Relaxed structures from a DFT study of an adlayer of CO on Si-terminated TaSi2(10-12)

They can include metastable forms and reference structures, such as a clean host or a free molecule. Learned potentials proposed many of the starting structures, and made any amorphous part.

A slab (COSi60Ta27), relaxed in rev-vdW-DF2 with the first 45 atoms held:
89
Lattice="14.3049 0 0 -4.6427 10.6756 0 0 0 25" pbc="T T F"
Si 10.787 1.638 6
Si 6.519 2.264 6.038
Si -0.298 5.197 6
Si 9.74 5.822 6.038
Si 2.923 8.755 6
Si -1.344 9.381 6.038
Si 13.721 0.529 6.488
Si 2.636 4.087 6.488
Si 5.857 7.646 6.488
Ta 8.317 0.564 6.88
Si 4.068 1.101 6.86
Ta 11.538 4.123 6.88
Si 7.289 4.66 6.86
Ta 0.454 7.681 6.88
Si 10.509 8.218 6.86
Ta 0.257 3.004 7.31
Ta 3.478 6.563 7.31
Ta 6.698 10.121 7.31
Ta 1.67 0.107 7.74
Ta 4.891 3.665 7.74
Ta 8.112 7.224 7.74
Si 9.069 3.049 7.759
Si -2.015 6.607 7.759
Si 1.205 10.166 7.759
Si 12.182 1.921 8.132
Si 1.098 5.48 8.132
Si 4.319 9.038 8.132
Si 6.761 2.045 8.581
Si 2.493 2.671 8.62
Si 9.981 5.604 8.581
Si 5.714 6.229 8.62
Si -1.103 9.162 8.581
Si 8.935 9.788 8.62
Si 9.695 0.936 9.069
Si -1.389 4.494 9.069
Si 1.831 8.053 9.069
Si 0.042 1.508 9.442
Si 3.263 5.067 9.442
Si 6.483 8.625 9.442
Ta 4.291 0.971 9.461
Ta 7.512 4.53 9.461
Ta 10.733 8.088 9.461
Ta 10.536 3.411 9.891
Ta -0.548 6.97 9.891
Ta 2.672 10.528 9.891
Ta 11.945 0.518 10.296
Si 5.043 3.433 10.319
Ta 0.865 4.074 10.304
Si 8.265 6.998 10.313
Ta 4.085 7.63 10.302
Si -2.813 10.561 10.336
Si 8.179 2.326 10.696
Si 11.399 5.886 10.697
Si 0.307 9.438 10.708
Si 2.683 2.427 11.246
Si 12.771 3.089 11.176
Si 1.688 6.642 11.177
Si 9.133 9.558 11.209
Si 4.915 10.201 11.168
Si 5.922 6.012 11.262
Si 5.652 1.33 11.726
Si 8.871 4.915 11.71
Si -2.221 8.482 11.73
Ta 0.26 1.405 12.024
Ta 3.498 4.972 12.02
Ta 6.726 8.523 12.019
Si 10.405 1.921 12.203
Si -0.682 5.476 12.204
Si 2.557 9.021 12.19
Ta 6.555 3.783 12.392
Ta 9.763 7.343 12.393
Ta 3.326 0.226 12.501
Ta 7.922 0.912 12.839
Ta 11.13 4.475 12.841
Si 12.205 0.257 12.937
Si 4.353 7.378 12.947
Ta 0.049 8.021 12.852
Si 1.11 3.806 12.953
Si 4.177 2.73 13.175
Si 7.381 6.226 13.241
Si -3.83 9.783 13.235
Si 12.732 2.626 13.579
Si 8.877 3.312 13.618
Si 1.655 6.171 13.581
Si -2.211 6.854 13.62
Si 4.91 9.761 13.57
Si 1.082 10.378 13.625
C 3.006 0.263 14.602
O 2.846 0.314 15.748

A slab (COSi60Ta27), relaxed in rev-vdW-DF2 with the first 45 atoms held:
89
Lattice="14.3049 0 0 -4.6427 10.6756 0 0 0 25" pbc="T T F"
Si 10.787 1.638 6
Si 6.519 2.264 6.038
Si -0.298 5.197 6
Si 9.74 5.822 6.038
Si 2.923 8.755 6
Si -1.344 9.381 6.038
Si 13.721 0.529 6.488
Si 2.636 4.087 6.488
Si 5.857 7.646 6.488
Ta 8.317 0.564 6.88
Si 4.068 1.101 6.86
Ta 11.538 4.123 6.88
Si 7.289 4.66 6.86
Ta 0.454 7.681 6.88
Si 10.509 8.218 6.86
Ta 0.257 3.004 7.31
Ta 3.478 6.563 7.31
Ta 6.698 10.121 7.31
Ta 1.67 0.107 7.74
Ta 4.891 3.665 7.74
Ta 8.112 7.224 7.74
Si 9.069 3.049 7.759
Si -2.015 6.607 7.759
Si 1.205 10.166 7.759
Si 12.182 1.921 8.132
Si 1.098 5.48 8.132
Si 4.319 9.038 8.132
Si 6.761 2.045 8.581
Si 2.493 2.671 8.62
Si 9.981 5.604 8.581
Si 5.714 6.229 8.62
Si -1.103 9.162 8.581
Si 8.935 9.788 8.62
Si 9.695 0.936 9.069
Si -1.389 4.494 9.069
Si 1.831 8.053 9.069
Si 0.042 1.508 9.442
Si 3.263 5.067 9.442
Si 6.483 8.625 9.442
Ta 4.291 0.971 9.461
Ta 7.512 4.53 9.461
Ta 10.733 8.088 9.461
Ta 10.536 3.411 9.891
Ta -0.548 6.97 9.891
Ta 2.672 10.528 9.891
Ta 11.948 0.517 10.303
Si 5.049 3.453 10.309
Ta 0.866 4.075 10.306
Si 8.263 7 10.308
Ta 4.084 7.636 10.303
Si -2.815 10.563 10.309
Si 8.176 2.328 10.695
Si 11.399 5.885 10.699
Si 0.316 9.448 10.717
Si 2.705 2.465 11.249
Si 12.778 3.078 11.176
Si 1.698 6.652 11.166
Si 4.915 10.2 11.172
Si 5.926 6.025 11.26
Si 9.144 9.582 11.25
Si 5.659 1.382 11.685
Si 8.868 4.923 11.719
Si -2.198 8.487 11.712
Ta 0.29 1.411 12.023
Ta 3.513 4.965 12.023
Ta 6.732 8.529 12.026
Si 10.402 1.921 12.207
Si -0.674 5.465 12.198
Si 2.538 9.053 12.218
Ta 3.322 0.251 12.389
Ta 6.546 3.797 12.383
Ta 9.764 7.357 12.375
Ta 7.913 0.915 12.842
Ta 11.132 4.455 12.838
Si 12.219 0.255 12.946
Si 4.352 7.391 12.939
Ta 0.066 8.03 12.934
Si 1.126 3.787 12.953
Si 4.146 2.674 13.236
Si 7.368 6.226 13.245
Si -3.713 9.786 13.232
Si 1.687 6.131 13.534
Si 12.742 2.62 13.579
Si 8.86 3.313 13.62
Si -2.263 6.827 13.554
Si 4.905 9.768 13.576
Si 0.999 10.516 13.613
C -0.027 8.288 15.032
O -0.077 8.404 16.182

A slab (COSi60Ta27), relaxed in rev-vdW-DF2 with the first 45 atoms held:
89
Lattice="14.3049 0 0 -4.6427 10.6756 0 0 0 25" pbc="T T F"
Si 10.787 1.638 6
Si 6.519 2.264 6.038
Si -0.298 5.197 6
Si 9.74 5.822 6.038
Si 2.923 8.755 6
Si -1.344 9.381 6.038
Si 13.721 0.529 6.488
Si 2.636 4.087 6.488
Si 5.857 7.646 6.488
Ta 8.317 0.564 6.88
Si 4.068 1.101 6.86
Ta 11.538 4.123 6.88
Si 7.289 4.66 6.86
Ta 0.454 7.681 6.88
Si 10.509 8.218 6.86
Ta 0.257 3.004 7.31
Ta 3.478 6.563 7.31
Ta 6.698 10.121 7.31
Ta 1.67 0.107 7.74
Ta 4.891 3.665 7.74
Ta 8.112 7.224 7.74
Si 9.069 3.049 7.759
Si -2.015 6.607 7.759
Si 1.205 10.166 7.759
Si 12.182 1.921 8.132
Si 1.098 5.48 8.132
Si 4.319 9.038 8.132
Si 6.761 2.045 8.581
Si 2.493 2.671 8.62
Si 9.981 5.604 8.581
Si 5.714 6.229 8.62
Si -1.103 9.162 8.581
Si 8.935 9.788 8.62
Si 9.695 0.936 9.069
Si -1.389 4.494 9.069
Si 1.831 8.053 9.069
Si 0.042 1.508 9.442
Si 3.263 5.067 9.442
Si 6.483 8.625 9.442
Ta 4.291 0.971 9.461
Ta 7.512 4.53 9.461
Ta 10.733 8.088 9.461
Ta 10.536 3.411 9.891
Ta -0.548 6.97 9.891
Ta 2.672 10.528 9.891
Ta 11.943 0.499 10.319
Si 5.049 3.442 10.305
Ta 0.868 4.066 10.309
Si 8.259 6.995 10.306
Ta 4.078 7.626 10.293
Si -2.809 10.564 10.348
Si 8.174 2.326 10.69
Si 11.413 5.875 10.688
Si 0.319 9.441 10.699
Si 9.198 9.556 11.106
Si 2.743 2.485 11.241
Si 12.784 3.062 11.18
Si 5.926 6.023 11.249
Si 1.687 6.63 11.166
Si 4.909 10.179 11.161
Si 5.651 1.35 11.712
Si 8.871 4.907 11.715
Si -2.211 8.457 11.714
Ta 3.52 4.976 12.022
Ta 6.745 8.521 12.037
Ta 0.304 1.32 12.141
Si 10.357 1.961 12.171
Si -0.685 5.475 12.208
Si 2.543 9.027 12.203
Ta 3.357 0.249 12.443
Ta 6.544 3.792 12.373
Ta 9.762 7.297 12.37
Ta 7.918 0.911 12.834
Ta 11.141 4.455 12.827
Ta 0.054 8.033 12.841
Si 1.102 3.837 12.947
Si 4.382 7.409 12.934
Si 12.095 0.299 12.991
Si 4.212 2.704 13.241
Si 7.359 6.194 13.248
Si 9.368 9.555 13.492
Si 12.724 2.621 13.617
Si 8.861 3.314 13.625
Si 1.699 6.209 13.578
Si -2.205 6.838 13.622
Si 4.959 9.819 13.577
Si 1.055 10.418 13.636
C 1.401 0.492 13.668
O 2.294 0.093 14.425

A slab (C3O3Si60Ta27), relaxed in rev-vdW-DF2 with the first 45 atoms held:
93
Lattice="14.3049 0 0 -4.6427 10.6756 0 0 0 25" pbc="T T F"
Si 10.787 1.638 6
Si 6.519 2.264 6.038
Si -0.298 5.197 6
Si 9.74 5.822 6.038
Si 2.923 8.755 6
Si -1.344 9.381 6.038
Si 13.721 0.529 6.488
Si 2.636 4.087 6.488
Si 5.857 7.646 6.488
Ta 8.317 0.564 6.88
Si 4.068 1.101 6.86
Ta 11.538 4.123 6.88
Si 7.289 4.66 6.86
Ta 0.454 7.681 6.88
Si 10.509 8.218 6.86
Ta 0.257 3.004 7.31
Ta 3.478 6.563 7.31
Ta 6.698 10.121 7.31
Ta 1.67 0.107 7.74
Ta 4.891 3.665 7.74
Ta 8.112 7.224 7.74
Si 9.069 3.049 7.759
Si -2.015 6.607 7.759
Si 1.205 10.166 7.759
Si 12.182 1.921 8.132
Si 1.098 5.48 8.132
Si 4.319 9.038 8.132
Si 6.761 2.045 8.581
Si 2.493 2.671 8.62
Si 9.981 5.604 8.581
Si 5.714 6.229 8.62
Si -1.103 9.162 8.581
Si 8.935 9.788 8.62
Si 9.695 0.936 9.069
Si -1.389 4.494 9.069
Si 1.831 8.053 9.069
Si 0.042 1.508 9.442
Si 3.263 5.067 9.442
Si 6.483 8.625 9.442
Ta 4.291 0.971 9.461
Ta 7.512 4.53 9.461
Ta 10.733 8.088 9.461
Ta 10.536 3.411 9.891
Ta -0.548 6.97 9.891
Ta 2.672 10.528 9.891
Ta 11.946 0.52 10.305
Si 5.037 3.43 10.318
Ta 0.863 4.076 10.307
Si 8.275 7.006 10.334
Ta 4.081 7.632 10.298
Si -2.815 10.563 10.339
Si 8.177 2.329 10.7
Si 11.39 5.886 10.73
Si 0.301 9.442 10.707
Si 2.688 2.43 11.242
Si 12.771 3.102 11.186
Si 5.917 6.001 11.205
Si 1.69 6.645 11.174
Si 9.128 9.526 11.18
Si 4.912 10.2 11.174
Si 5.646 1.334 11.731
Si 8.882 4.935 11.729
Si -2.215 8.478 11.713
Ta 0.257 1.406 12.018
Ta 3.499 4.97 12.017
Ta 6.706 8.518 12.021
Si 10.407 1.892 12.184
Si -0.672 5.469 12.194
Si 2.556 9.011 12.178
Ta 6.547 3.79 12.392
Ta 3.328 0.229 12.506
Ta 9.755 7.367 12.533
Ta 7.916 0.894 12.836
Ta 11.151 4.45 12.938
Si 4.357 7.357 12.942
Ta 0.055 8.014 12.85
Si 12.204 0.191 12.96
Si 1.123 3.806 12.954
Si 4.157 2.729 13.188
Si 7.252 6.225 13.238
Si -3.838 9.852 13.181
Si 12.691 2.495 13.552
Si 8.843 3.256 13.553
Si 1.649 6.154 13.576
Si -2.161 6.894 13.618
Si 4.858 9.718 13.574
Si 1.075 10.367 13.618
C 3.025 0.194 14.609
C 9.467 7.41 14.629
C 11.202 4.691 15.038
O 2.87 0.206 15.757
O 9.317 7.447 15.778
O 11.213 4.8 16.19

A slab (C3O3Si60Ta27), relaxed in rev-vdW-DF2 with the first 45 atoms held:
93
Lattice="14.3049 0 0 -4.6427 10.6756 0 0 0 25" pbc="T T F"
Si 10.787 1.638 6
Si 6.519 2.264 6.038
Si -0.298 5.197 6
Si 9.74 5.822 6.038
Si 2.923 8.755 6
Si -1.344 9.381 6.038
Si 13.721 0.529 6.488
Si 2.636 4.087 6.488
Si 5.857 7.646 6.488
Ta 8.317 0.564 6.88
Si 4.068 1.101 6.86
Ta 11.538 4.123 6.88
Si 7.289 4.66 6.86
Ta 0.454 7.681 6.88
Si 10.509 8.218 6.86
Ta 0.257 3.004 7.31
Ta 3.478 6.563 7.31
Ta 6.698 10.121 7.31
Ta 1.67 0.107 7.74
Ta 4.891 3.665 7.74
Ta 8.112 7.224 7.74
Si 9.069 3.049 7.759
Si -2.015 6.607 7.759
Si 1.205 10.166 7.759
Si 12.182 1.921 8.132
Si 1.098 5.48 8.132
Si 4.319 9.038 8.132
Si 6.761 2.045 8.581
Si 2.493 2.671 8.62
Si 9.981 5.604 8.581
Si 5.714 6.229 8.62
Si -1.103 9.162 8.581
Si 8.935 9.788 8.62
Si 9.695 0.936 9.069
Si -1.389 4.494 9.069
Si 1.831 8.053 9.069
Si 0.042 1.508 9.442
Si 3.263 5.067 9.442
Si 6.483 8.625 9.442
Ta 4.291 0.971 9.461
Ta 7.512 4.53 9.461
Ta 10.733 8.088 9.461
Ta 10.536 3.411 9.891
Ta -0.548 6.97 9.891
Ta 2.672 10.528 9.891
Ta 11.944 0.517 10.302
Si 5.037 3.444 10.312
Ta 0.863 4.08 10.315
Si 8.261 7 10.307
Ta 4.083 7.633 10.306
Si -2.808 10.582 10.332
Si 8.175 2.329 10.699
Si 11.398 5.892 10.719
Si 0.306 9.442 10.731
Si 2.702 2.436 11.225
Si 12.774 3.094 11.184
Si 5.93 6.024 11.248
Si 1.694 6.66 11.187
Si 9.144 9.568 11.188
Si 4.916 10.197 11.172
Si 5.654 1.363 11.697
Si 8.885 4.93 11.713
Si -2.189 8.522 11.693
Ta 0.269 1.399 12.023
Ta 3.507 4.971 12.019
Ta 6.733 8.524 12.019
Si 10.414 1.895 12.189
Si -0.678 5.463 12.198
Si 2.553 9.026 12.194
Ta 6.546 3.802 12.383
Ta 9.755 7.373 12.388
Ta 3.316 0.263 12.526
Ta 7.915 0.893 12.844
Ta 11.145 4.45 12.931
Si 4.376 7.367 12.949
Ta 0.066 8.005 12.944
Si 12.234 0.19 12.951
Si 1.135 3.754 12.967
Si 4.142 2.74 13.189
Si 7.367 6.225 13.244
Si -3.845 9.789 13.235
Si 8.823 3.265 13.548
Si -2.262 6.906 13.536
Si 12.708 2.507 13.553
Si 1.625 6.058 13.552
Si 4.881 9.728 13.573
Si 1.046 10.471 13.603
C 3.012 0.337 14.618
C 11.164 4.657 15.037
C 0.172 8.275 15.04
O 2.859 0.391 15.767
O 11.171 4.759 16.189
O 0.208 8.396 16.191

A slab (C3O3Si60Ta27), relaxed in rev-vdW-DF2 with the first 45 atoms held:
93
Lattice="14.3049 0 0 -4.6427 10.6756 0 0 0 25" pbc="T T F"
Si 10.787 1.638 6
Si 6.519 2.264 6.038
Si -0.298 5.197 6
Si 9.74 5.822 6.038
Si 2.923 8.755 6
Si -1.344 9.381 6.038
Si 13.721 0.529 6.488
Si 2.636 4.087 6.488
Si 5.857 7.646 6.488
Ta 8.317 0.564 6.88
Si 4.068 1.101 6.86
Ta 11.538 4.123 6.88
Si 7.289 4.66 6.86
Ta 0.454 7.681 6.88
Si 10.509 8.218 6.86
Ta 0.257 3.004 7.31
Ta 3.478 6.563 7.31
Ta 6.698 10.121 7.31
Ta 1.67 0.107 7.74
Ta 4.891 3.665 7.74
Ta 8.112 7.224 7.74
Si 9.069 3.049 7.759
Si -2.015 6.607 7.759
Si 1.205 10.166 7.759
Si 12.182 1.921 8.132
Si 1.098 5.48 8.132
Si 4.319 9.038 8.132
Si 6.761 2.045 8.581
Si 2.493 2.671 8.62
Si 9.981 5.604 8.581
Si 5.714 6.229 8.62
Si -1.103 9.162 8.581
Si 8.935 9.788 8.62
Si 9.695 0.936 9.069
Si -1.389 4.494 9.069
Si 1.831 8.053 9.069
Si 0.042 1.508 9.442
Si 3.263 5.067 9.442
Si 6.483 8.625 9.442
Ta 4.291 0.971 9.461
Ta 7.512 4.53 9.461
Ta 10.733 8.088 9.461
Ta 10.536 3.411 9.891
Ta -0.548 6.97 9.891
Ta 2.672 10.528 9.891
Ta 11.951 0.515 10.311
Si 5.048 3.442 10.335
Ta 0.859 4.075 10.3
Si 8.273 6.999 10.342
Ta 4.08 7.635 10.299
Si -2.824 10.557 10.317
Si 8.166 2.329 10.716
Si 11.389 5.883 10.728
Si 0.31 9.448 10.695
Si 2.697 2.441 11.206
Si 12.777 3.098 11.184
Si 5.903 5.975 11.195
Si 1.691 6.645 11.172
Si 9.139 9.545 11.228
Si 4.904 10.2 11.181
Si 5.641 1.365 11.735
Si -2.207 8.471 11.694
Si 8.879 4.911 11.751
Ta 0.28 1.408 12.013
Ta 3.486 4.959 12.022
Ta 6.699 8.527 12.018
Si 10.424 1.878 12.168
Si -0.669 5.469 12.19
Si 2.538 9.028 12.195
Ta 3.325 0.226 12.398
Ta 6.532 3.794 12.512
Ta 9.768 7.369 12.52
Ta 7.909 0.881 12.849
Ta 0.051 8.024 12.838
Si 1.139 3.809 12.939
Ta 11.163 4.449 12.94
Si 4.329 7.346 12.948
Si 12.201 0.202 12.968
Si 4.019 2.663 13.243
Si 7.27 6.289 13.183
Si -3.706 9.856 13.184
Si 12.724 2.51 13.551
Si 8.903 3.2 13.57
Si 1.648 6.171 13.575
Si -2.162 6.904 13.604
Si 4.831 9.687 13.586
Si 1.01 10.404 13.62
C 6.206 3.802 14.614
C 9.463 7.47 14.611
C 11.192 4.728 15.037
O 6.047 3.836 15.76
O 9.303 7.529 15.758
O 11.192 4.853 16.187

A slab (C3O3Si60Ta27), relaxed in rev-vdW-DF2 with the first 45 atoms held:
93
Lattice="14.3049 0 0 -4.6427 10.6756 0 0 0 25" pbc="T T F"
Si 10.787 1.638 6
Si 6.519 2.264 6.038
Si -0.298 5.197 6
Si 9.74 5.822 6.038
Si 2.923 8.755 6
Si -1.344 9.381 6.038
Si 13.721 0.529 6.488
Si 2.636 4.087 6.488
Si 5.857 7.646 6.488
Ta 8.317 0.564 6.88
Si 4.068 1.101 6.86
Ta 11.538 4.123 6.88
Si 7.289 4.66 6.86
Ta 0.454 7.681 6.88
Si 10.509 8.218 6.86
Ta 0.257 3.004 7.31
Ta 3.478 6.563 7.31
Ta 6.698 10.121 7.31
Ta 1.67 0.107 7.74
Ta 4.891 3.665 7.74
Ta 8.112 7.224 7.74
Si 9.069 3.049 7.759
Si -2.015 6.607 7.759
Si 1.205 10.166 7.759
Si 12.182 1.921 8.132
Si 1.098 5.48 8.132
Si 4.319 9.038 8.132
Si 6.761 2.045 8.581
Si 2.493 2.671 8.62
Si 9.981 5.604 8.581
Si 5.714 6.229 8.62
Si -1.103 9.162 8.581
Si 8.935 9.788 8.62
Si 9.695 0.936 9.069
Si -1.389 4.494 9.069
Si 1.831 8.053 9.069
Si 0.042 1.508 9.442
Si 3.263 5.067 9.442
Si 6.483 8.625 9.442
Ta 4.291 0.971 9.461
Ta 7.512 4.53 9.461
Ta 10.733 8.088 9.461
Ta 10.536 3.411 9.891
Ta -0.548 6.97 9.891
Ta 2.672 10.528 9.891
Ta 11.947 0.513 10.304
Si 5.053 3.451 10.333
Ta 0.857 4.079 10.301
Si 8.261 7.01 10.313
Ta 4.087 7.635 10.315
Si -2.824 10.566 10.307
Si 8.17 2.328 10.73
Si 11.395 5.886 10.722
Si 0.313 9.449 10.701
Si 2.703 2.453 11.201
Si 12.783 3.094 11.176
Si 5.925 5.995 11.224
Si 1.689 6.642 11.179
Si 9.154 9.582 11.245
Si 4.912 10.209 11.187
Si 5.66 1.382 11.738
Si 8.892 4.941 11.69
Si -2.205 8.498 11.682
Ta 0.295 1.405 12.02
Ta 3.487 4.963 12.024
Ta 6.729 8.525 12.014
Si 10.437 1.884 12.189
Si -0.685 5.488 12.209
Si 2.537 9.012 12.183
Ta 3.318 0.241 12.382
Ta 9.764 7.373 12.399
Ta 6.534 3.826 12.518
Ta 0.043 8.014 12.844
Si 12.234 0.22 12.949
Ta 7.932 0.873 12.935
Si 1.134 3.814 12.936
Ta 11.152 4.46 12.944
Si 4.352 7.292 12.978
Si 4.021 2.668 13.242
Si 7.372 6.297 13.195
Si -3.715 9.795 13.242
Si 8.88 3.297 13.513
Si 4.819 9.586 13.548
Si 12.783 2.56 13.552
Si 1.632 6.162 13.584
Si -2.237 6.968 13.612
Si 0.962 10.374 13.559
C 6.222 3.929 14.608
C 7.979 1.117 15.035
C 11.212 4.736 15.046
O 6.069 3.991 15.756
O 7.993 1.24 16.185
O 11.232 4.855 16.196

A slab (C6O6Si60Ta27), relaxed in rev-vdW-DF2 with the first 45 atoms held:
99
Lattice="14.3049 0 0 -4.6427 10.6756 0 0 0 25" pbc="T T F"
Si 10.787 1.638 6
Si 6.519 2.264 6.038
Si -0.298 5.197 6
Si 9.74 5.822 6.038
Si 2.923 8.755 6
Si -1.344 9.381 6.038
Si 13.721 0.529 6.488
Si 2.636 4.087 6.488
Si 5.857 7.646 6.488
Ta 8.317 0.564 6.88
Si 4.068 1.101 6.86
Ta 11.538 4.123 6.88
Si 7.289 4.66 6.86
Ta 0.454 7.681 6.88
Si 10.509 8.218 6.86
Ta 0.257 3.004 7.31
Ta 3.478 6.563 7.31
Ta 6.698 10.121 7.31
Ta 1.67 0.107 7.74
Ta 4.891 3.665 7.74
Ta 8.112 7.224 7.74
Si 9.069 3.049 7.759
Si -2.015 6.607 7.759
Si 1.205 10.166 7.759
Si 12.182 1.921 8.132
Si 1.098 5.48 8.132
Si 4.319 9.038 8.132
Si 6.761 2.045 8.581
Si 2.493 2.671 8.62
Si 9.981 5.604 8.581
Si 5.714 6.229 8.62
Si -1.103 9.162 8.581
Si 8.935 9.788 8.62
Si 9.695 0.936 9.069
Si -1.389 4.494 9.069
Si 1.831 8.053 9.069
Si 0.042 1.508 9.442
Si 3.263 5.067 9.442
Si 6.483 8.625 9.442
Ta 4.291 0.971 9.461
Ta 7.512 4.53 9.461
Ta 10.733 8.088 9.461
Ta 10.536 3.411 9.891
Ta -0.548 6.97 9.891
Ta 2.672 10.528 9.891
Ta 11.942 0.514 10.305
Si 5.045 3.454 10.339
Ta 0.858 4.072 10.305
Si 8.266 7.013 10.339
Ta 4.079 7.631 10.305
Si -2.818 10.572 10.339
Si 8.167 2.329 10.732
Si 11.387 5.887 10.732
Si 0.303 9.446 10.732
Si 2.701 2.416 11.179
Si 12.772 3.094 11.195
Si 5.921 5.975 11.179
Si 1.688 6.653 11.195
Si 9.142 9.533 11.179
Si 4.909 10.211 11.195
Si 5.666 1.389 11.707
Si 8.886 4.948 11.707
Si -2.198 8.507 11.706
Ta 0.263 1.401 12.014
Ta 3.483 4.96 12.014
Ta 6.704 8.518 12.014
Si 10.426 1.874 12.169
Si -0.658 5.433 12.169
Si 2.562 8.992 12.169
Ta 3.312 0.262 12.541
Ta 6.533 3.82 12.54
Ta 9.753 7.379 12.54
Ta 7.934 0.865 12.94
Ta 11.155 4.424 12.94
Ta 0.07 7.983 12.94
Si 12.229 0.174 12.96
Si 1.144 3.734 12.96
Si 4.365 7.292 12.96
Si 4.02 2.736 13.203
Si 7.24 6.294 13.204
Si -3.844 9.853 13.204
Si 8.877 3.296 13.521
Si -2.208 6.854 13.519
Si 1.013 10.413 13.522
Si 12.678 2.456 13.569
Si 1.594 6.015 13.569
Si 4.814 9.573 13.568
C 3.009 0.311 14.635
C 6.237 3.859 14.636
C 9.456 7.421 14.635
C 8.073 1.132 15.036
C 11.291 4.692 15.036
C 0.188 8.247 15.037
O 2.858 0.344 15.783
O 6.09 3.887 15.785
O 9.308 7.451 15.784
O 8.133 1.264 16.183
O 11.35 4.826 16.183
O 0.235 8.378 16.186

A slab (C6O6Si60Ta27), relaxed in rev-vdW-DF2 with the first 45 atoms held:
99
Lattice="14.3049 0 0 -4.6427 10.6756 0 0 0 25" pbc="T T F"
Si 10.787 1.638 6
Si 6.519 2.264 6.038
Si -0.298 5.197 6
Si 9.74 5.822 6.038
Si 2.923 8.755 6
Si -1.344 9.381 6.038
Si 13.721 0.529 6.488
Si 2.636 4.087 6.488
Si 5.857 7.646 6.488
Ta 8.317 0.564 6.88
Si 4.068 1.101 6.86
Ta 11.538 4.123 6.88
Si 7.289 4.66 6.86
Ta 0.454 7.681 6.88
Si 10.509 8.218 6.86
Ta 0.257 3.004 7.31
Ta 3.478 6.563 7.31
Ta 6.698 10.121 7.31
Ta 1.67 0.107 7.74
Ta 4.891 3.665 7.74
Ta 8.112 7.224 7.74
Si 9.069 3.049 7.759
Si -2.015 6.607 7.759
Si 1.205 10.166 7.759
Si 12.182 1.921 8.132
Si 1.098 5.48 8.132
Si 4.319 9.038 8.132
Si 6.761 2.045 8.581
Si 2.493 2.671 8.62
Si 9.981 5.604 8.581
Si 5.714 6.229 8.62
Si -1.103 9.162 8.581
Si 8.935 9.788 8.62
Si 9.695 0.936 9.069
Si -1.389 4.494 9.069
Si 1.831 8.053 9.069
Si 0.042 1.508 9.442
Si 3.263 5.067 9.442
Si 6.483 8.625 9.442
Ta 4.291 0.971 9.461
Ta 7.512 4.53 9.461
Ta 10.733 8.088 9.461
Ta 10.536 3.411 9.891
Ta -0.548 6.97 9.891
Ta 2.672 10.528 9.891
Ta 11.942 0.514 10.305
Si 5.045 3.454 10.339
Ta 0.858 4.072 10.305
Si 8.266 7.013 10.339
Ta 4.079 7.631 10.305
Si -2.818 10.571 10.339
Si 8.167 2.328 10.732
Si 11.387 5.887 10.732
Si 0.303 9.445 10.732
Si 2.701 2.416 11.179
Si 12.772 3.094 11.195
Si 5.921 5.974 11.179
Si 1.688 6.653 11.195
Si 9.142 9.533 11.179
Si 4.909 10.211 11.195
Si 5.666 1.39 11.707
Si 8.886 4.948 11.707
Si -2.198 8.506 11.707
Ta 0.262 1.401 12.015
Ta 3.483 4.959 12.015
Ta 6.704 8.518 12.014
Si 10.426 1.875 12.169
Si -0.659 5.433 12.168
Si 2.562 8.991 12.169
Ta 3.312 0.261 12.54
Ta 6.533 3.82 12.54
Ta 9.754 7.378 12.541
Ta 7.934 0.865 12.939
Ta 11.155 4.424 12.94
Ta 0.071 7.982 12.939
Si 12.229 0.174 12.96
Si 1.145 3.732 12.96
Si 4.365 7.292 12.96
Si 4.018 2.735 13.204
Si 7.24 6.294 13.204
Si -3.845 9.852 13.204
Si 8.877 3.296 13.521
Si -2.207 6.855 13.521
Si 1.014 10.413 13.52
Si 12.678 2.455 13.568
Si 1.593 6.013 13.568
Si 4.815 9.573 13.569
C 3.015 0.297 14.635
C 6.234 3.86 14.635
C 9.457 7.416 14.636
C 8.068 1.131 15.036
C 11.292 4.689 15.036
C 0.214 8.247 15.035
O 2.868 0.323 15.785
O 6.086 3.889 15.784
O 9.309 7.443 15.785
O 8.124 1.263 16.184
O 11.351 4.82 16.184
O 0.277 8.378 16.183
